Relaxed structures from a DFT study of CH3C(CH)CH3 adsorbed on Ru(0001)

They can include metastable forms and reference structures, such as a clean host or a free molecule. Learned potentials proposed many of the starting structures, and made any amorphous part.

A slab (C4H7Ru64), relaxed in rev-vdW-DF2 with the first 32 atoms held:
75
Lattice="10.8425 0 0 -5.4212 9.3898 0 0 0 22.5" pbc="T T F"
Ru 0 1.565 6
Ru 2.711 1.565 6
Ru 5.421 1.565 6
Ru 8.132 1.565 6
Ru -1.355 3.912 6
Ru 1.355 3.912 6
Ru 4.066 3.912 6
Ru 6.777 3.912 6
Ru -2.711 6.26 6
Ru 0 6.26 6
Ru 2.711 6.26 6
Ru 5.421 6.26 6
Ru -4.066 8.607 6
Ru -1.355 8.607 6
Ru 1.355 8.607 6
Ru 4.066 8.607 6
Ru 1.355 0.783 8.138
Ru 4.066 0.783 8.138
Ru 6.777 0.783 8.138
Ru 9.487 0.783 8.138
Ru 0 3.13 8.138
Ru 2.711 3.13 8.138
Ru 5.421 3.13 8.138
Ru 8.132 3.13 8.138
Ru -1.355 5.477 8.138
Ru 1.355 5.477 8.138
Ru 4.066 5.477 8.138
Ru 6.777 5.477 8.138
Ru -2.711 7.825 8.138
Ru 0 7.825 8.138
Ru 2.711 7.825 8.138
Ru 5.421 7.825 8.138
Ru 5.419 6.247 10.232
Ru 0.008 1.559 10.267
Ru 2.718 1.56 10.272
Ru 5.429 1.552 10.275
Ru 8.144 1.559 10.275
Ru -1.348 3.911 10.268
Ru 1.366 3.91 10.269
Ru 4.068 3.917 10.271
Ru 6.788 3.915 10.278
Ru -2.705 6.253 10.266
Ru 0.009 6.253 10.273
Ru 2.718 6.25 10.26
Ru -4.064 8.604 10.276
Ru -1.347 8.605 10.272
Ru 1.356 8.611 10.27
Ru 4.072 8.608 10.273
Ru 1.364 0.786 12.332
Ru 4.061 0.772 12.333
Ru 6.79 0.778 12.329
Ru 9.489 0.785 12.334
Ru 0.006 3.127 12.332
Ru 2.712 3.137 12.333
Ru 5.428 3.092 12.334
Ru 8.159 3.113 12.327
Ru -1.34 5.473 12.33
Ru 1.374 5.477 12.338
Ru -2.67 7.845 12.326
Ru 0.001 7.816 12.33
Ru 2.678 7.842 12.322
Ru 4.016 5.455 12.408
Ru 6.813 5.458 12.392
Ru 5.431 7.848 12.363
C 5.349 6.176 13.783
H 5.285 7.316 14.142
H 5.259 3.536 14.499
C 6.307 5.47 14.59
C 5.98 4.101 15.138
H -3.381 7.253 15.075
H 6.883 3.492 15.286
C -3.591 6.25 15.479
H -2.633 5.719 15.591
H 5.467 4.198 16.116
H 6.815 6.366 16.489

A slab (C4H7Ru64), relaxed in rev-vdW-DF2 with the first 32 atoms held:
75
Lattice="10.8425 0 0 -5.4212 9.3898 0 0 0 22.5" pbc="T T F"
Ru 0 1.565 6
Ru 2.711 1.565 6
Ru 5.421 1.565 6
Ru 8.132 1.565 6
Ru -1.355 3.912 6
Ru 1.355 3.912 6
Ru 4.066 3.912 6
Ru 6.777 3.912 6
Ru -2.711 6.26 6
Ru 0 6.26 6
Ru 2.711 6.26 6
Ru 5.421 6.26 6
Ru -4.066 8.607 6
Ru -1.355 8.607 6
Ru 1.355 8.607 6
Ru 4.066 8.607 6
Ru 1.355 0.783 8.138
Ru 4.066 0.783 8.138
Ru 6.777 0.783 8.138
Ru 9.487 0.783 8.138
Ru 0 3.13 8.138
Ru 2.711 3.13 8.138
Ru 5.421 3.13 8.138
Ru 8.132 3.13 8.138
Ru -1.355 5.477 8.138
Ru 1.355 5.477 8.138
Ru 4.066 5.477 8.138
Ru 6.777 5.477 8.138
Ru -2.711 7.825 8.138
Ru 0 7.825 8.138
Ru 2.711 7.825 8.138
Ru 5.421 7.825 8.138
Ru 2.708 1.568 10.232
Ru 0.008 1.555 10.276
Ru 5.426 1.554 10.267
Ru 8.148 1.563 10.259
Ru -1.353 3.914 10.276
Ru 1.368 3.911 10.274
Ru 4.073 3.904 10.279
Ru 6.785 3.904 10.27
Ru 0.013 6.245 10.272
Ru -2.701 6.256 10.27
Ru 2.719 6.256 10.273
Ru 5.433 6.252 10.265
Ru -4.055 8.608 10.271
Ru -1.36 8.609 10.267
Ru 1.369 8.603 10.256
Ru 4.068 8.605 10.268
Ru 1.373 0.781 12.331
Ru 9.508 0.78 12.33
Ru 0.006 3.128 12.332
Ru 2.709 3.118 12.326
Ru 8.159 3.14 12.323
Ru 5.423 3.158 12.347
Ru -1.351 5.47 12.331
Ru 1.375 5.455 12.333
Ru 4.069 5.487 12.331
Ru 6.785 5.48 12.329
Ru -2.747 7.803 12.332
Ru 2.752 7.804 12.33
Ru 5.422 7.82 12.33
Ru 4.077 0.746 12.392
Ru 6.797 0.794 12.395
Ru 0 7.81 12.358
C 5.342 0.096 13.858
H -0.075 8.353 14.189
H 5.234 2.753 14.472
C 6.295 0.827 14.632
C 5.976 2.22 15.118
H 6.879 2.838 15.228
H 2.06 8.469 15.164
C 7.265 0.094 15.531
H 8.218 0.64 15.606
H 5.477 2.167 16.107
H 6.847 0.015 16.553
